Relaxed surfaces of V14Cd3C7 (P-3m1)

Miller indices refer to the conventional cell with roughly a = 2.9 Å, c = 39.3 Å. A slab's termination, or an adsorbate's site, needn't be the most stable one. Unless it was free, the lattice is the bulk crystal's, which may come from another functional.

A (0001) slab (7 C, 3 Cd and 14 V atoms), relaxed in PBEsol with the first 19 atoms held:
24
Lattice="2.8794 0 0 -1.4397 2.4937 0 0 0 50.9894" pbc="T T F"
V 1.44 0.831 12.348
C 0 0 13.436
V 0 1.662 14.559
V 1.44 0.831 16.794
C 0 0 17.917
V 0 1.662 19.045
V 1.44 0.831 21.258
C 0 0 22.386
V 0 1.662 23.515
V 1.44 0.831 25.723
C 0 0 26.852
V 0 1.662 27.981
V 1.44 0.831 30.189
C 0 0 31.318
V 0 1.662 32.446
V 1.44 0.831 34.658
C 0 0 35.786
V 0 1.662 36.91
V 1.44 0.831 39.145
Cd 0 0 7.172
Cd 0 1.662 9.986
C 0 0 40.271
V 0 1.662 41.357
Cd 1.44 0.831 43.733

A (01-13) slab (35 C, 15 Cd and 70 V atoms), relaxed in PBEsol with the first 45 atoms held:
120
Lattice="2.8794 0 0 -1.4397 39.852 0 0 0 26.7179" pbc="T T F"
C 0 0.936 11.172
C 0 27.143 11.241
V 0 8.916 11.34
V 0 35.138 11.406
V 0 15.806 11.715
V 1.44 2.201 11.777
V 1.44 28.402 11.847
C 1.44 10.18 11.944
C 1.44 36.402 12.011
Cd 1.44 18.274 12.09
V 0 4.526 12.179
V 0 30.753 12.244
Cd 0 21.096 12.397
V 0 11.439 12.55
V 0 37.667 12.615
Cd 1.44 23.918 12.704
C 1.44 5.791 12.783
C 1.44 32.013 12.849
V 1.44 13.791 12.947
V 0 0.139 13.017
V 0 26.386 13.078
V 0 7.055 13.388
V 0 33.277 13.454
C 1.44 1.404 13.622
C 0 15.049 13.553
C 1.44 27.611 13.691
V 1.44 9.384 13.789
V 1.44 35.606 13.855
V 0 2.669 14.226
V 1.44 16.274 14.165
V 0 28.87 14.296
C 0 10.648 14.394
Cd 0 18.742 14.539
C 0 36.87 14.46
V 1.44 4.994 14.628
V 1.44 31.221 14.693
Cd 1.44 21.564 14.846
V 1.44 11.907 14.999
V 1.44 38.135 15.064
C 0 6.259 15.233
Cd 0 24.386 15.153
C 0 32.481 15.299
V 0 14.259 15.396
V 1.44 0.607 15.466
V 1.44 26.854 15.528
Cd 1.44 23.482 7.064
Cd 0 20.948 7.342
V 0 3.547 7.643
V 0 29.8 7.715
C 1.44 4.852 7.806
V 0 10.593 7.784
C 1.44 31.103 7.87
V 0 36.892 7.868
V 1.44 12.684 8.241
V 0 25.553 8.312
V 1.44 38.954 8.283
V 0 6.029 8.524
C 0 14.035 8.524
C 1.44 0.432 8.612
C 1.44 26.805 8.638
V 0 32.28 8.594
V 1.44 8.392 8.995
V 1.44 34.642 9.053
V 1.44 15.202 9.212
V 0 1.656 9.31
Cd 0 17.668 9.337
V 0 27.956 9.433
C 0 9.68 9.489
C 0 35.922 9.554
V 1.44 4.043 9.788
Cd 1.44 20.39 9.842
V 1.44 30.303 9.857
Cd 0 23.296 10.033
V 1.44 10.942 10.115
V 1.44 37.178 10.195
C 0 5.333 10.362
C 0 31.581 10.433
V 0 13.301 10.537
V 1.44 25.888 10.562
V 0 39.5 10.591
V 1.44 6.611 10.93
V 1.44 32.85 11.003
C 1.44 14.581 11.098
V 1.44 7.539 15.785
V 1.44 33.761 15.85
C 0 1.873 16.036
C 1.44 15.554 15.988
C 0 28.066 16.132
V 0 9.86 16.236
V 0 36.09 16.308
V 1.44 3.159 16.614
V 0 16.797 16.695
V 1.44 29.361 16.673
C 1.44 11.138 16.856
C 1.44 37.373 16.924
V 0 5.549 17.097
Cd 1.44 19.414 17.073
V 0 31.769 17.165
V 0 12.378 17.45
V 0 38.62 17.519
Cd 0 22.239 17.662
C 1.44 6.768 17.783
V 1.44 14.774 17.779
V 0 1.196 17.867
Cd 1.44 24.963 17.873
C 1.44 32.989 17.854
V 0 8.093 18.046
V 0 27.471 18.021
V 0 34.318 18.109
C 1.44 2.371 18.601
C 0 15.899 18.6
V 1.44 10.429 18.713
C 1.44 28.637 18.694
V 0 3.667 18.776
V 0 29.943 18.84
V 1.44 36.665 18.778
V 1.44 17.181 18.872
C 0 11.564 19.148
C 0 37.797 19.217
Cd 0 19.466 19.755

A (10-10) slab (35 C, 15 Cd and 70 V atoms), relaxed in PBEsol with the first 40 atoms held:
120
Lattice="2.8794 0 0 0 39.1435 0 0 0 26.1971" pbc="T T F"
V 1.44 1.129 11.436
V 1.44 5.594 11.436
V 1.44 10.058 11.436
V 1.44 14.504 11.436
Cd 1.44 22.286 11.436
V 1.44 26.851 11.436
V 1.44 31.337 11.436
V 1.44 35.807 11.436
V 0 3.337 12.267
V 0 7.806 12.267
V 0 12.293 12.267
Cd 0 16.858 12.267
V 0 24.64 12.267
V 0 29.086 12.267
V 0 33.55 12.267
V 0 38.014 12.267
C 1.44 0 13.099
C 1.44 4.466 13.099
C 1.44 8.934 13.099
C 1.44 13.415 13.099
Cd 1.44 19.572 13.099
C 1.44 25.728 13.099
C 1.44 30.209 13.099
C 1.44 34.678 13.099
V 0 1.129 13.93
V 0 5.594 13.93
V 0 10.058 13.93
V 0 14.504 13.93
Cd 0 22.286 13.93
V 0 26.851 13.93
V 0 31.337 13.93
V 0 35.807 13.93
V 1.44 3.337 14.761
V 1.44 7.806 14.761
V 1.44 12.293 14.761
Cd 1.44 16.858 14.761
V 1.44 24.64 14.761
V 1.44 29.086 14.761
V 1.44 33.55 14.761
V 1.44 38.014 14.761
Cd 0 17.279 7.169
V 0 24.7 7.508
V 0 3.166 7.618
V 0 7.645 7.622
V 0 12.091 7.616
Cd 1.44 19.845 7.632
V 0 28.899 7.619
V 0 33.376 7.613
V 0 37.838 7.616
C 1.44 4.406 8.019
C 1.44 8.887 8.019
C 1.44 13.35 7.989
C 1.44 25.907 7.953
C 1.44 30.143 8.008
C 1.44 34.615 8.018
C 1.44 39.078 8.018
Cd 0 22.211 8.699
V 0 14.382 8.843
V 0 1.016 8.91
V 0 5.487 8.912
V 0 9.967 8.914
V 0 31.229 8.901
V 0 35.695 8.911
V 0 26.854 8.986
Cd 1.44 16.771 9.681
V 1.44 24.618 9.669
V 1.44 3.288 9.841
V 1.44 7.762 9.84
V 1.44 12.261 9.841
V 1.44 29.054 9.849
V 1.44 33.499 9.839
V 1.44 37.965 9.841
Cd 0 19.499 10.391
C 0 -0.003 10.623
C 0 4.463 10.623
C 0 8.935 10.623
C 0 13.438 10.603
C 0 25.702 10.602
C 0 30.218 10.624
C 0 34.674 10.623
C 0 0.003 15.574
C 0 4.47 15.574
C 0 8.925 15.573
C 0 13.441 15.595
C 0 25.706 15.594
C 0 30.209 15.574
C 0 34.68 15.574
Cd 0 19.645 15.806
V 1.44 10.089 16.348
V 1.44 1.179 16.356
V 1.44 5.644 16.358
V 1.44 26.882 16.356
V 1.44 31.382 16.357
V 1.44 35.856 16.356
V 1.44 14.526 16.528
Cd 1.44 22.372 16.517
V 0 12.29 17.211
V 0 3.449 17.286
V 0 7.914 17.297
V 0 29.176 17.283
V 0 33.657 17.285
V 0 38.128 17.287
V 0 24.762 17.355
Cd 0 16.932 17.498
C 1.44 0.065 18.179
C 1.44 4.529 18.179
C 1.44 9.001 18.189
C 1.44 13.237 18.244
C 1.44 25.794 18.208
C 1.44 30.257 18.178
C 1.44 34.737 18.178
V 0 1.305 18.581
V 0 5.767 18.584
V 0 10.245 18.578
Cd 1.44 19.299 18.566
V 0 27.052 18.582
V 0 31.499 18.575
V 0 35.978 18.579
V 0 14.443 18.689
Cd 0 21.864 19.028

A (01-13) slab (35 C, 15 Cd and 70 V atoms), relaxed in PBEsol with the first 45 atoms held:
120
Lattice="2.8794 0 0 -1.4397 39.852 0 0 0 26.7092" pbc="T T F"
V 0 6.119 11.173
V 0 32.34 11.239
C 0 14.113 11.337
C 1.44 0.468 11.406
C 1.44 26.675 11.475
V 1.44 8.448 11.574
V 1.44 34.67 11.64
V 1.44 15.338 11.95
V 0 1.733 12.011
V 0 27.934 12.081
C 0 9.712 12.179
C 0 35.934 12.245
Cd 0 17.806 12.324
V 1.44 4.058 12.413
V 1.44 30.285 12.478
Cd 1.44 20.628 12.631
V 1.44 10.971 12.784
V 1.44 37.198 12.849
Cd 0 23.45 12.938
C 0 5.323 13.018
C 0 31.545 13.084
V 0 13.323 13.181
V 1.44 25.918 13.313
V 0 39.523 13.251
V 1.44 6.587 13.622
V 1.44 32.808 13.688
C 1.44 14.581 13.787
C 0 0.936 13.856
C 0 27.143 13.925
V 0 8.916 14.023
V 0 35.138 14.089
V 0 15.806 14.399
V 1.44 2.201 14.46
V 1.44 28.402 14.531
C 1.44 10.18 14.628
C 1.44 36.402 14.694
Cd 1.44 18.274 14.774
V 0 4.526 14.862
V 0 30.753 14.927
Cd 0 21.096 15.08
V 0 11.439 15.234
V 0 37.667 15.299
Cd 1.44 23.918 15.387
C 1.44 5.791 15.467
C 1.44 32.013 15.533
Cd 1.44 20.419 7.129
Cd 0 17.858 7.271
Cd 0 22.962 7.332
C 0 8.756 7.421
C 0 35.008 7.487
V 1.44 3.056 7.864
V 1.44 9.885 7.856
V 1.44 29.291 7.936
V 1.44 36.141 7.927
C 0 4.351 8.038
C 0 30.587 8.101
V 0 12.24 8.535
V 1.44 25.072 8.549
V 0 38.479 8.595
V 1.44 5.526 8.77
C 1.44 13.574 8.781
V 1.44 31.764 8.835
C 0 26.329 8.869
C 1.44 39.806 8.857
V 0 7.951 9.128
V 0 34.186 9.184
V 0 14.736 9.445
V 1.44 1.174 9.541
C 1.44 9.199 9.715
V 1.44 27.48 9.663
Cd 1.44 17.211 9.751
C 1.44 35.431 9.781
Cd 0 20.06 9.941
V 0 3.566 10.027
V 0 29.814 10.095
V 0 10.485 10.324
Cd 1.44 22.84 10.279
V 0 36.713 10.398
C 1.44 4.853 10.602
C 1.44 31.087 10.669
V 1.44 12.841 10.791
V 0 25.418 10.8
V 1.44 39.038 10.856
V 1.44 13.788 15.644
V 0 0.111 15.706
V 0 26.383 15.763
V 0 7.075 16.051
V 0 33.3 16.115
C 0 15.08 16.228
C 1.44 1.388 16.275
V 1.44 9.392 16.437
C 1.44 27.598 16.364
V 1.44 35.628 16.512
V 0 2.678 16.852
V 0 28.893 16.906
V 1.44 16.338 16.959
C 0 10.645 17.077
C 0 36.885 17.153
V 1.44 5.062 17.326
V 1.44 31.287 17.393
Cd 0 19.012 17.462
V 1.44 11.916 17.584
V 1.44 38.171 17.649
Cd 1.44 21.76 17.815
C 0 6.283 18.027
V 0 14.254 18.015
V 1.44 0.687 18.111
Cd 0 24.483 18.097
C 0 32.507 18.1
V 1.44 27 18.251
V 1.44 7.611 18.359
V 1.44 33.84 18.423
C 0 1.864 18.831
V 0 9.676 18.761
C 1.44 15.355 18.84
V 0 35.905 18.834
C 0 28.167 18.924
V 1.44 3.17 18.996
V 0 16.661 18.987
V 1.44 29.474 19.069

A (01-12) slab (35 C, 15 Cd and 70 V atoms), relaxed in PBEsol with the first 44 atoms held:
120
Lattice="2.8794 0 0 0 39.4599 0 0 0 26.9505" pbc="T T F"
C 1.44 9.178 11.216
V 0 14.808 11.336
C 0 26.152 11.567
V 1.44 31.821 11.682
V 0 38.55 11.663
C 1.44 4.745 11.78
V 0 10.397 11.898
Cd 1.44 17.248 11.863
V 1.44 27.371 12.249
V 0 34.121 12.227
C 1.44 0.315 12.345
Cd 0 20.045 12.345
V 1.44 12.719 12.44
V 0 5.969 12.462
Cd 1.44 22.843 12.826
V 0 29.693 12.792
C 1.44 35.345 12.909
V 0 1.54 13.027
V 1.44 8.269 13.007
C 0 13.938 13.123
V 0 25.283 13.353
C 1.44 30.912 13.474
V 1.44 3.835 13.572
V 0 36.57 13.591
C 0 9.493 13.689
V 1.44 15.123 13.81
C 1.44 26.467 14.04
V 1.44 38.865 14.137
V 0 32.136 14.156
C 0 5.06 14.254
Cd 0 17.563 14.337
V 1.44 10.713 14.372
V 0 27.686 14.723
V 1.44 34.436 14.701
C 0 0.63 14.819
Cd 1.44 20.36 14.819
V 1.44 6.284 14.936
V 0 13.035 14.914
Cd 0 23.158 15.3
V 1.44 30.008 15.265
C 0 35.66 15.383
V 1.44 1.855 15.5
V 0 8.584 15.481
C 1.44 14.253 15.597
Cd 1.44 22.735 7.171
Cd 0 20.188 7.297
C 1.44 39.195 7.539
V 0 33.432 7.64
V 0 5.453 7.686
V 1.44 11.901 7.842
C 1.44 34.719 7.889
V 0 0.841 8.058
C 0 13.196 8.062
V 1.44 7.503 8.225
V 0 28.945 8.204
C 1.44 30.228 8.438
V 0 24.727 8.538
C 0 8.818 8.622
V 0 35.841 8.695
V 1.44 3.13 8.763
V 1.44 14.319 8.8
C 1.44 25.955 8.939
Cd 0 16.788 9.075
V 0 31.415 9.186
V 1.44 38.256 9.174
C 0 4.392 9.317
V 1.44 9.999 9.398
Cd 1.44 19.483 9.756
V 0 27.056 9.805
V 1.44 33.795 9.817
C 0 39.454 9.859
V 1.44 5.614 10.016
V 0 12.365 10.042
Cd 0 22.379 10.126
V 1.44 29.361 10.389
V 1.44 1.242 10.546
C 0 35.041 10.476
V 0 7.923 10.56
C 1.44 13.63 10.656
V 1.44 24.936 10.813
C 0 30.613 11.015
V 0 3.522 11.144
V 1.44 36.271 11.125
V 1.44 25.592 15.827
C 0 31.226 15.932
V 1.44 36.916 16.038
V 0 4.136 16.055
C 1.44 9.802 16.127
V 0 15.481 16.344
C 0 26.765 16.502
V 1.44 32.49 16.563
V 0 39.219 16.591
C 1.44 5.384 16.742
V 0 11.04 16.783
Cd 1.44 18.063 16.899
V 1.44 28.024 17.125
V 0 34.843 17.203
C 1.44 0.976 17.306
V 0 6.583 17.427
V 1.44 13.369 17.373
Cd 0 20.846 17.674
V 0 30.421 17.757
V 0 2.243 17.862
V 1.44 9.001 17.91
Cd 1.44 23.553 18.048
C 1.44 36.023 17.975
C 0 14.495 18.219
V 0 26.045 18.347
V 0 37.334 18.38
V 1.44 4.538 18.543
C 1.44 31.609 18.507
V 1.44 15.74 18.575
C 0 10.127 18.717
V 0 32.891 18.749
V 1.44 39.374 18.93
V 1.44 11.412 18.962
C 0 5.646 19.061
C 1.44 27.161 19.092
V 0 28.459 19.308
Cd 0 17.975 19.577

A (10-11) slab (35 C, 15 Cd and 70 V atoms), relaxed in PBEsol with the first 73 atoms held:
120
Lattice="2.8794 0 0 1.4397 39.2228 0 0 0 30.5064" pbc="T T F"
C 2.879 38.747 11.52
V 1.44 26.426 11.568
C 1.44 3.981 11.804
Cd 2.879 16.401 11.762
V 1.44 30.904 11.854
C 1.44 8.441 12.088
V 1.44 35.364 12.138
V 2.879 24.167 12.257
V 2.879 0.598 12.422
C 1.44 12.913 12.373
V 2.879 28.604 12.54
V 2.879 5.054 12.705
Cd 1.44 19.057 12.765
V 2.879 33.059 12.824
V 2.879 9.509 12.989
V 2.879 37.515 13.108
C 1.44 25.2 13.156
V 2.879 13.946 13.272
V 1.44 2.749 13.392
C 1.44 29.672 13.441
V 1.44 7.209 13.676
C 1.44 34.132 13.725
Cd 2.879 21.712 13.767
V 1.44 11.687 13.961
C 1.44 38.589 14.009
V 2.879 26.268 14.057
C 2.879 3.823 14.293
Cd 1.44 16.242 14.251
V 2.879 30.745 14.342
C 2.879 8.282 14.577
V 2.879 35.206 14.626
V 1.44 24.009 14.746
V 1.44 0.44 14.91
C 2.879 12.754 14.862
V 1.44 28.446 15.029
V 1.44 4.896 15.194
Cd 2.879 18.898 15.253
V 1.44 32.9 15.312
V 1.44 9.35 15.478
C 2.879 25.042 15.645
V 1.44 37.356 15.596
V 1.44 13.787 15.761
V 2.879 2.59 15.88
C 2.879 29.514 15.929
V 2.879 7.051 16.164
C 2.879 33.973 16.214
Cd 1.44 21.554 16.255
V 2.879 11.528 16.45
V 1.44 26.109 16.546
C 2.879 38.43 16.498
Cd 2.879 16.084 16.74
C 1.44 3.664 16.781
V 1.44 30.587 16.831
C 1.44 8.124 17.066
V 1.44 35.047 17.115
V 2.879 23.85 17.234
V 2.879 0.281 17.399
C 1.44 12.596 17.35
V 2.879 28.287 17.517
V 2.879 4.737 17.683
Cd 1.44 18.739 17.742
V 2.879 32.742 17.801
V 2.879 9.192 17.966
C 1.44 24.883 18.133
V 2.879 37.198 18.085
V 2.879 13.629 18.249
V 1.44 2.432 18.369
C 1.44 29.355 18.418
V 1.44 6.892 18.653
Cd 2.879 21.395 18.744
C 1.44 33.815 18.702
V 1.44 11.369 18.938
C 1.44 38.272 18.986
V 2.879 24.451 7.572
V 2.879 28.71 7.895
C 1.44 25.672 8.025
V 2.879 33.18 8.171
C 1.44 29.927 8.361
V 2.879 37.633 8.453
Cd 2.879 21.873 8.634
C 1.44 34.391 8.651
V 1.44 2.952 8.756
C 1.44 38.847 8.931
V 2.879 26.563 9.108
C 2.879 4.181 9.227
V 2.879 30.953 9.319
V 2.879 35.412 9.611
V 1.44 24.292 9.66
V 1.44 0.65 9.881
Cd 2.879 19.2 10.098
V 1.44 28.72 10.124
V 1.44 5.128 10.222
V 1.44 33.163 10.397
C 2.879 25.336 10.664
V 1.44 37.622 10.678
V 2.879 2.875 10.937
C 2.879 29.835 10.972
Cd 1.44 21.884 11.241
C 2.879 34.286 11.255
V 2.879 7.276 11.376
V 2.879 11.737 11.809
V 2.879 26.061 18.696
V 2.879 30.523 19.005
Cd 1.44 15.912 19.264
V 2.879 34.979 19.291
C 2.879 3.449 19.365
C 2.879 7.962 19.52
V 1.44 0.217 19.572
C 2.879 12.453 19.847
V 1.44 4.648 19.994
V 1.44 9.052 20.401
Cd 2.879 18.596 20.407
V 1.44 13.5 20.842
V 2.879 6.814 21.116
V 2.879 11.223 21.404
Cd 2.879 15.925 21.869
C 1.44 7.76 22.118
C 1.44 12.127 22.472
V 2.879 8.985 22.588
V 2.879 13.348 22.923

A (01-12) slab (35 C, 15 Cd and 70 V atoms), relaxed in PBEsol with the first 45 atoms held:
120
Lattice="2.8794 0 0 0 39.4599 0 0 0 26.5993" pbc="T T F"
V 0 3.52 11.099
V 1.44 36.255 11.118
C 1.44 9.178 11.216
V 0 14.808 11.336
C 0 26.152 11.567
V 1.44 31.821 11.682
V 0 38.55 11.663
C 1.44 4.745 11.78
V 0 10.397 11.898
Cd 1.44 17.248 11.863
V 1.44 27.371 12.249
V 0 34.121 12.227
C 1.44 0.315 12.345
Cd 0 20.045 12.345
V 1.44 12.719 12.44
V 0 5.969 12.462
Cd 1.44 22.843 12.826
V 0 29.693 12.792
C 1.44 35.345 12.909
V 0 1.54 13.027
V 1.44 8.269 13.007
C 0 13.938 13.123
V 0 25.283 13.353
C 1.44 30.912 13.474
V 1.44 3.835 13.572
V 0 36.57 13.591
C 0 9.493 13.689
V 1.44 15.123 13.81
C 1.44 26.467 14.04
V 1.44 38.865 14.137
V 0 32.136 14.156
C 0 5.06 14.254
Cd 0 17.563 14.337
V 1.44 10.713 14.372
V 0 27.686 14.723
V 1.44 34.436 14.701
C 0 0.63 14.819
Cd 1.44 20.36 14.819
V 1.44 6.284 14.936
V 0 13.035 14.914
Cd 0 23.158 15.3
V 1.44 30.008 15.265
C 0 35.66 15.383
V 1.44 1.855 15.5
V 0 8.584 15.481
Cd 1.44 22.908 6.996
Cd 0 20.4 7.356
V 1.44 27.082 7.506
C 1.44 39.19 7.537
V 0 33.415 7.625
V 0 5.474 7.673
V 1.44 11.902 7.841
C 1.44 34.7 7.882
V 0 29.094 7.972
V 0 0.837 8.056
C 0 13.197 8.061
V 1.44 7.516 8.221
V 0 24.928 8.27
C 1.44 30.383 8.389
C 0 8.83 8.62
V 1.44 3.136 8.737
V 0 35.831 8.685
V 1.44 14.321 8.798
Cd 0 16.788 9.1
C 1.44 25.959 9.101
V 0 31.511 9.227
V 1.44 38.251 9.171
C 0 4.403 9.293
V 1.44 10.006 9.401
Cd 1.44 19.512 9.744
V 0 27.126 9.846
V 1.44 33.798 9.819
C 0 39.45 9.857
V 1.44 5.619 10.01
V 0 12.368 10.041
Cd 0 22.547 10.029
V 1.44 29.385 10.292
V 1.44 1.239 10.543
C 0 35.037 10.472
V 0 7.924 10.558
C 1.44 13.632 10.655
V 1.44 24.987 10.806
C 0 30.602 11
C 1.44 14.284 15.605
V 1.44 25.607 15.838
C 0 31.231 15.915
V 1.44 36.914 16.039
V 0 4.137 16.056
C 1.44 9.803 16.127
V 0 15.498 16.351
C 0 26.809 16.529
V 1.44 32.481 16.569
V 0 39.218 16.589
C 1.44 5.385 16.742
V 0 11.045 16.781
Cd 1.44 18.055 16.907
V 1.44 28.001 17.213
V 0 34.836 17.202
C 1.44 0.975 17.306
V 0 6.584 17.427
V 1.44 13.378 17.37
Cd 0 20.802 17.657
V 0 30.445 17.702
V 0 2.242 17.861
V 1.44 9.005 17.911
C 1.44 36.017 17.972
Cd 1.44 23.485 18.091
C 0 14.499 18.222
V 0 26.011 18.337
V 0 37.33 18.377
V 1.44 4.539 18.543
C 1.44 31.568 18.504
V 1.44 15.739 18.589
C 0 10.132 18.716
V 0 32.853 18.752
C 1.44 27.073 18.88
V 1.44 39.37 18.928
V 1.44 11.417 18.959
C 0 5.647 19.061
Cd 0 17.968 19.599

A (10-12) slab (35 C, 15 Cd and 70 V atoms), relaxed in PBEsol with the first 64 atoms held:
120
Lattice="2.8794 0 0 0 39.4599 0 0 0 29.77" pbc="T T F"
C 1.44 12.362 11.633
V 1.44 25.9 11.682
C 0 33.769 11.847
V 1.44 2.155 12.009
V 0 8.927 12.033
V 0 23.602 12.227
V 1.44 30.35 12.249
Cd 1.44 18.469 12.411
C 0 38.199 12.411
V 1.44 6.588 12.573
V 0 13.337 12.595
V 0 28.012 12.789
V 1.44 34.784 12.814
C 0 3.169 12.976
V 1.44 11.039 13.14
C 1.44 24.576 13.189
V 0 32.44 13.353
V 1.44 39.214 13.379
C 0 7.602 13.541
Cd 0 21.057 13.579
Cd 1.44 15.567 13.717
C 1.44 29.021 13.756
V 1.44 4.183 13.943
V 0 36.869 13.918
C 0 12.047 14.107
V 0 25.585 14.156
C 1.44 33.454 14.321
V 0 1.839 14.482
V 1.44 8.611 14.507
V 1.44 23.287 14.701
V 0 30.035 14.723
Cd 0 18.154 14.885
C 1.44 37.884 14.885
V 0 6.273 15.047
V 1.44 13.022 15.069
V 1.44 27.697 15.263
V 0 34.469 15.288
C 1.44 2.854 15.449
V 0 10.723 15.614
C 0 24.261 15.663
V 1.44 32.125 15.827
V 0 38.899 15.852
C 1.44 7.287 16.014
Cd 1.44 20.741 16.053
Cd 0 15.252 16.191
C 0 28.706 16.229
V 0 3.868 16.417
V 1.44 36.554 16.391
C 1.44 11.732 16.581
V 1.44 25.27 16.63
C 0 33.139 16.794
V 1.44 1.524 16.956
V 0 8.296 16.981
V 0 22.971 17.175
V 1.44 29.72 17.197
Cd 1.44 17.839 17.359
C 0 37.569 17.359
V 1.44 5.958 17.521
V 0 12.707 17.543
V 0 27.382 17.737
V 1.44 34.154 17.761
C 0 2.539 17.923
V 1.44 10.408 18.088
C 1.44 23.946 18.137
V 0 24.189 7.563
C 1.44 25.375 8.099
V 0 28.408 8.159
Cd 0 21.546 8.459
C 1.44 29.594 8.701
V 0 32.853 8.71
V 0 26.194 9.237
C 1.44 34.032 9.264
V 0 37.294 9.277
V 1.44 23.894 9.642
Cd 0 18.804 9.749
V 0 30.559 9.721
V 0 2.313 9.83
C 1.44 38.473 9.833
V 0 34.995 10.283
C 1.44 3.503 10.378
V 0 6.806 10.413
V 1.44 28.281 10.386
C 0 24.87 10.712
V 0 39.436 10.848
V 1.44 32.699 10.932
C 1.44 7.991 10.973
V 0 11.22 11
Cd 0 15.936 10.998
Cd 1.44 21.39 11.066
C 0 29.341 11.302
V 0 4.443 11.418
V 1.44 37.133 11.497
V 1.44 38.635 18.273
V 0 31.866 18.352
C 0 6.968 18.468
Cd 1.44 14.919 18.704
V 1.44 3.609 18.838
Cd 0 20.372 18.772
V 0 25.089 18.77
C 1.44 28.318 18.797
V 0 36.332 18.922
C 0 11.438 19.059
V 1.44 8.027 19.384
V 0 29.502 19.357
C 1.44 32.805 19.392
V 0 1.313 19.487
V 0 33.995 19.94
C 1.44 37.295 19.937
V 0 5.749 20.05
Cd 0 17.505 20.021
V 1.44 12.414 20.128
C 1.44 2.277 20.506
V 0 10.114 20.533
V 0 38.474 20.493
V 0 3.456 21.06
C 1.44 6.714 21.069
Cd 0 14.763 21.311
V 0 7.9 21.611
C 1.44 10.934 21.671
V 0 12.119 22.207

A (10-13) slab (35 C, 15 Cd and 70 V atoms), relaxed in PBEsol with the first 81 atoms held:
120
Lattice="2.8794 0 0 1.4397 39.852 0 0 0 31.4355" pbc="T T F"
C 2.879 28.736 11.591
C 2.879 2.514 11.657
V 1.44 25.281 11.777
V 2.879 38.933 11.847
Cd 1.44 17.819 12.044
V 2.879 22.953 12.179
V 1.44 36.558 12.24
V 1.44 10.358 12.31
C 2.879 33.125 12.43
C 2.879 6.903 12.496
V 1.44 29.688 12.619
V 1.44 3.466 12.686
V 2.879 27.32 13.013
V 2.879 1.093 13.078
Cd 1.44 14.842 13.167
C 1.44 23.866 13.199
C 2.879 11.304 13.337
C 2.879 37.511 13.268
Cd 2.879 20.329 13.37
V 1.44 7.85 13.524
V 1.44 34.078 13.458
V 2.879 5.483 13.917
V 2.879 31.705 13.851
C 1.44 28.268 14.041
C 1.44 2.046 14.107
V 2.879 24.813 14.227
V 1.44 38.464 14.297
V 1.44 12.217 14.358
Cd 2.879 17.351 14.493
V 1.44 22.485 14.628
V 2.879 36.09 14.689
V 2.879 9.89 14.76
C 1.44 6.435 14.946
C 1.44 32.657 14.879
V 2.879 2.998 15.135
V 2.879 29.22 15.069
V 1.44 0.625 15.528
V 1.44 26.852 15.463
Cd 2.879 14.373 15.616
C 2.879 23.398 15.649
C 1.44 37.043 15.718
C 1.44 10.836 15.787
Cd 1.44 19.861 15.819
V 2.879 33.61 15.908
V 2.879 7.382 15.973
V 1.44 31.237 16.301
V 1.44 5.015 16.367
C 2.879 27.8 16.49
C 2.879 1.578 16.556
V 1.44 24.345 16.676
V 2.879 37.996 16.746
V 2.879 11.749 16.808
Cd 1.44 16.883 16.942
V 2.879 22.017 17.077
V 1.44 35.622 17.139
V 1.44 9.422 17.209
C 2.879 32.189 17.329
C 2.879 5.967 17.395
V 1.44 28.751 17.518
V 1.44 2.53 17.584
V 2.879 26.384 17.912
V 2.879 0.157 17.977
Cd 1.44 13.905 18.066
C 1.44 22.93 18.098
C 2.879 10.368 18.236
C 2.879 36.575 18.167
Cd 2.879 19.393 18.268
V 1.44 6.914 18.422
V 1.44 33.142 18.357
V 2.879 30.769 18.75
V 2.879 4.547 18.816
C 1.44 27.332 18.939
C 1.44 1.11 19.005
V 2.879 23.877 19.125
V 1.44 37.528 19.196
V 1.44 11.281 19.257
Cd 2.879 16.415 19.392
V 2.879 35.154 19.588
V 2.879 8.953 19.658
C 1.44 5.499 19.844
C 1.44 31.721 19.778
V 2.879 23.959 7.498
C 1.44 25.04 8.183
Cd 2.879 21.291 8.344
V 2.879 28.002 8.393
C 1.44 29.148 9.017
V 2.879 32.419 9.249
V 2.879 25.757 9.389
V 1.44 23.44 9.629
C 1.44 33.562 9.878
V 2.879 30.055 10.092
V 2.879 36.91 10.104
V 1.44 27.743 10.626
C 2.879 24.317 10.749
C 1.44 38.06 10.733
Cd 1.44 20.753 10.848
V 1.44 1.427 10.932
V 2.879 34.461 10.949
V 1.44 32.119 11.449
V 1.44 5.827 11.767
V 2.879 28.408 19.668
V 2.879 2.116 19.987
V 2.879 32.808 20.504
V 2.879 39.625 20.486
Cd 2.879 13.339 20.554
C 1.44 9.917 20.693
C 1.44 36.026 20.703
V 2.879 6.49 20.81
V 1.44 4.177 21.34
V 2.879 37.176 21.331
C 2.879 0.672 21.558
V 2.879 10.784 21.843
Cd 1.44 15.735 21.889
V 1.44 8.475 22.06
V 1.44 1.815 22.186
C 2.879 5.083 22.417
V 1.44 6.23 23.036
Cd 1.44 13.012 23.17
C 2.879 9.186 23.267
V 1.44 10.321 23.901
